Relaxed point defects in Sr14Sn3As12 (R3)

Each is one defect in a periodic cell, named by the atoms that it adds and removes. Nearby atoms may have rearranged, and its site needn't be the most stable one. Unless it was free, the lattice is the bulk crystal's, which may come from another functional.

One As vacancy (As47Sn12Sr56, charge +3), relaxed in r2SCAN+rVV10:
115
Lattice="0 15.0783 5.7557 13.0582 -7.5392 5.7557 13.0582 7.5392 -5.7557" pbc="T T T"
Sr 10.717 5.03 -3.065
Sr 16.37 6.753 -3.031
Sr 12.05 10.814 -3.035
Sr 13.04 7.535 -2.06
Sn 6.518 3.746 -1.752
Sn 19.61 3.799 -1.767
Sn 13.062 15.089 -1.726
Sr 8.86 8.87 -1.466
Sr 16.276 10.484 -1.468
Sr 13.993 3.269 -1.446
As 8.27 5.649 -1.276
As 17.105 4.369 -1.231
As 13.776 12.623 -1.231
Sr 19.507 11.365 0.001
Sr 13.043 22.586 -0.002
Sr 17.426 1.633 0.142
Sr 9.457 3.183 0.085
As 15.474 7.956 0.142
As 11.485 9.412 0.13
Sr 10.875 12.913 0.112
Sr 16.013 14.253 0.133
Sr 12.302 18.059 0.083
Sr 4.321 1.605 0.154
Sr 22.484 2.942 0.226
As 12.21 5.238 0.157
Sr 5.75 6.723 0.151
Sr 18.779 6.691 0.181
Sn 13.064 7.544 1.175
Sr 7.314 -0.572 1.526
Sr 20.544 -0.535 1.493
Sr 2.333 5.082 1.532
Sr 15.396 5.111 1.505
Sr 22.863 6.721 1.549
Sr 9.787 6.788 1.504
Sr 14.012 10.768 1.493
Sr 8.873 16.415 1.515
Sr 16.308 18.048 1.51
As 23.572 0.473 1.749
As 1.673 1.937 1.739
As 14.643 1.927 1.746
As 7.381 8.859 1.736
As 20.425 8.88 1.739
As 17.049 11.788 1.738
As 8.195 13.252 1.688
As 13.885 20.146 1.748
Sn 19.592 3.797 2.145
Sn 13.026 15.125 2.146
Sn 6.504 3.736 2.151
Sr 16.475 -0.795 2.699
Sr 4.204 8.78 2.721
Sr 17.231 8.785 2.723
Sr 9.896 10.514 2.673
Sr 22.952 10.529 2.692
Sr 5.529 14.614 2.749
Sr 18.585 14.609 2.709
Sr 12.129 3.452 2.808
Sr 10.796 -2.776 2.912
As 9.031 4.156 3.246
As 18.812 1.414 3.304
As 17.908 5.609 3.343
As 12.328 12.719 3.303
As 15.488 15.595 3.347
As 5.74 1.376 3.355
As 22.024 4.297 3.353
As 4.873 5.599 3.364
As 11.351 16.847 3.586
Sr 6.528 11.303 3.666
Sr 19.593 11.303 3.696
Sr 13.263 -0.035 3.796
Sn 13.068 7.565 4.01
Sr 9.723 14.18 4.118
Sr 15.446 12.585 4.236
Sr 14.031 -4.342 4.35
Sr 16.305 2.975 4.312
Sr 7.506 6.998 4.282
Sr 20.527 7.017 4.306
Sr 2.339 12.625 4.276
Sr 22.829 14.25 4.285
As 17.088 -3.18 4.53
As 8.348 -1.837 4.507
As 10.556 8.137 4.521
As 23.623 8.152 4.534
As 1.795 9.387 4.525
As 14.828 9.417 4.543
As 20.311 16.405 4.509
Sr 8.653 1.361 4.576
As 13.828 5.124 4.578
As 7.319 16.37 4.625
Sr 13.249 15.016 5.609
Sr 19.573 3.755 5.735
As 11.487 1.821 5.762
As 12.244 -2.322 5.923
As 15.498 0.412 5.921
Sr 10.916 5.422 5.946
Sr 16.051 6.75 5.923
As 5.743 9.016 5.886
As 18.744 8.995 5.915
Sr 12.261 10.529 5.869
As 22.006 11.72 5.9
As 4.93 13.164 5.894
As 18.01 13.174 5.9
As 9.015 11.86 5.992
Sn 6.55 11.311 6.913
Sn 19.588 11.291 6.929
Sn 13.056 -0.012 6.952
Sr 14.03 3.206 7.269
Sr 8.864 8.858 7.257
Sr 16.282 10.515 7.264
As 17.057 4.244 7.5
As 8.216 5.715 7.473
As 13.812 12.685 7.543
Sn 13.077 7.527 7.897
As 12.302 5.134 9.077
As 15.503 8.064 9.1
As 11.39 9.326 9.137

As in place of one Sn atom (As49Sn11Sr56, charge +1), relaxed in r2SCAN+rVV10:
116
Lattice="0 15.0783 5.7557 13.0582 -7.5392 5.7557 13.0582 7.5392 -5.7557" pbc="T T T"
Sr 13.057 7.539 -5.752
Sr 10.71 5.022 -3.05
Sr 12.054 10.836 -3.058
Sr 16.414 6.758 -3.05
Sr 13.057 7.543 -2.044
Sn 6.532 3.765 -1.758
Sn 19.589 3.774 -1.758
Sn 13.052 15.076 -1.757
Sr 14.027 3.259 -1.445
Sr 8.869 8.845 -1.444
Sr 16.281 10.515 -1.448
As 17.098 4.392 -1.205
As 8.317 5.612 -1.21
As 13.759 12.606 -1.211
Sr 13.052 0.002 -0.002
Sr 6.533 11.31 -0.003
Sr 22.529 2.954 0.147
Sr 12.29 18.039 0.149
Sr 4.355 1.625 0.153
Sr 17.413 1.632 0.155
Sr 9.427 2.936 0.166
As 12.31 5.34 0.209
Sr 5.766 6.728 0.151
Sr 18.855 6.7 0.166
As 15.334 7.994 0.21
As 11.531 9.283 0.211
Sr 10.891 12.982 0.171
Sr 15.995 14.26 0.151
As 13.056 7.536 1.134
Sr 7.475 -0.545 1.539
Sr 20.549 -0.542 1.51
Sr 2.319 5.09 1.504
Sr 15.365 5.119 1.529
Sr 22.85 6.744 1.537
Sr 9.807 6.753 1.531
Sr 14.006 10.744 1.533
Sr 8.852 16.416 1.535
Sr 16.309 18.064 1.506
As 1.692 1.95 1.75
As 14.733 1.965 1.737
As 7.395 8.874 1.741
As 17.049 11.777 1.74
As 8.213 13.273 1.748
As 10.515 0.475 1.752
As 23.581 0.49 1.756
As 20.449 8.867 1.752
As 13.905 20.177 1.754
Sn 6.51 3.752 2.176
Sn 19.618 3.764 2.177
Sn 13.053 15.109 2.176
Sr 10.719 -2.537 2.715
Sr 16.417 -0.772 2.713
Sr 12.026 3.27 2.724
Sr 4.185 8.785 2.714
Sr 17.271 8.781 2.729
Sr 22.954 10.547 2.715
Sr 9.876 10.561 2.73
Sr 5.504 14.605 2.712
Sr 18.572 14.603 2.709
As 18.843 1.387 3.345
As 8.962 4.296 3.345
As 17.919 5.613 3.348
As 12.299 12.711 3.342
As 15.498 15.627 3.347
As 5.746 1.374 3.391
As 22.059 4.289 3.393
As 4.838 5.608 3.35
As 11.377 16.956 3.397
Sr 13.06 -0.01 3.688
Sr 6.515 11.316 3.688
Sr 19.596 11.321 3.688
Sn 13.059 7.539 3.988
Sr 13.997 -4.288 4.296
Sr 8.87 1.323 4.31
Sr 16.314 2.959 4.281
Sr 7.466 7.01 4.284
Sr 20.542 7.021 4.311
Sr 2.349 12.644 4.295
Sr 15.397 12.652 4.283
Sr 9.766 14.275 4.308
Sr 22.832 14.262 4.292
As 17.1 -3.162 4.53
As 8.319 -1.924 4.534
As 13.771 5.094 4.47
As 10.587 8.136 4.48
As 23.624 8.164 4.54
As 1.773 9.387 4.525
As 14.816 9.38 4.473
As 7.231 16.373 4.533
As 20.3 16.385 4.524
Sr 6.53 3.763 5.753
As 12.214 -2.303 5.892
As 15.481 0.426 5.893
As 11.492 1.886 5.892
Sr 10.882 5.382 5.902
Sr 16.008 6.728 5.893
As 5.685 8.998 5.891
As 18.735 9.005 5.888
Sr 12.281 10.507 5.897
As 8.949 11.725 5.889
As 22.005 11.732 5.896
As 4.957 13.189 5.898
As 18.011 13.192 5.894
Sn 13.065 0 6.918
Sn 6.529 11.302 6.917
Sn 19.585 11.31 6.917
Sr 14.021 3.226 7.275
Sr 8.846 8.864 7.27
Sr 16.311 10.528 7.271
As 17.043 4.253 7.488
As 8.219 5.732 7.485
As 13.916 12.633 7.489
Sn 13.06 7.542 7.897
As 12.315 5.167 9.097
As 15.489 8.082 9.097
As 11.377 9.373 9.103
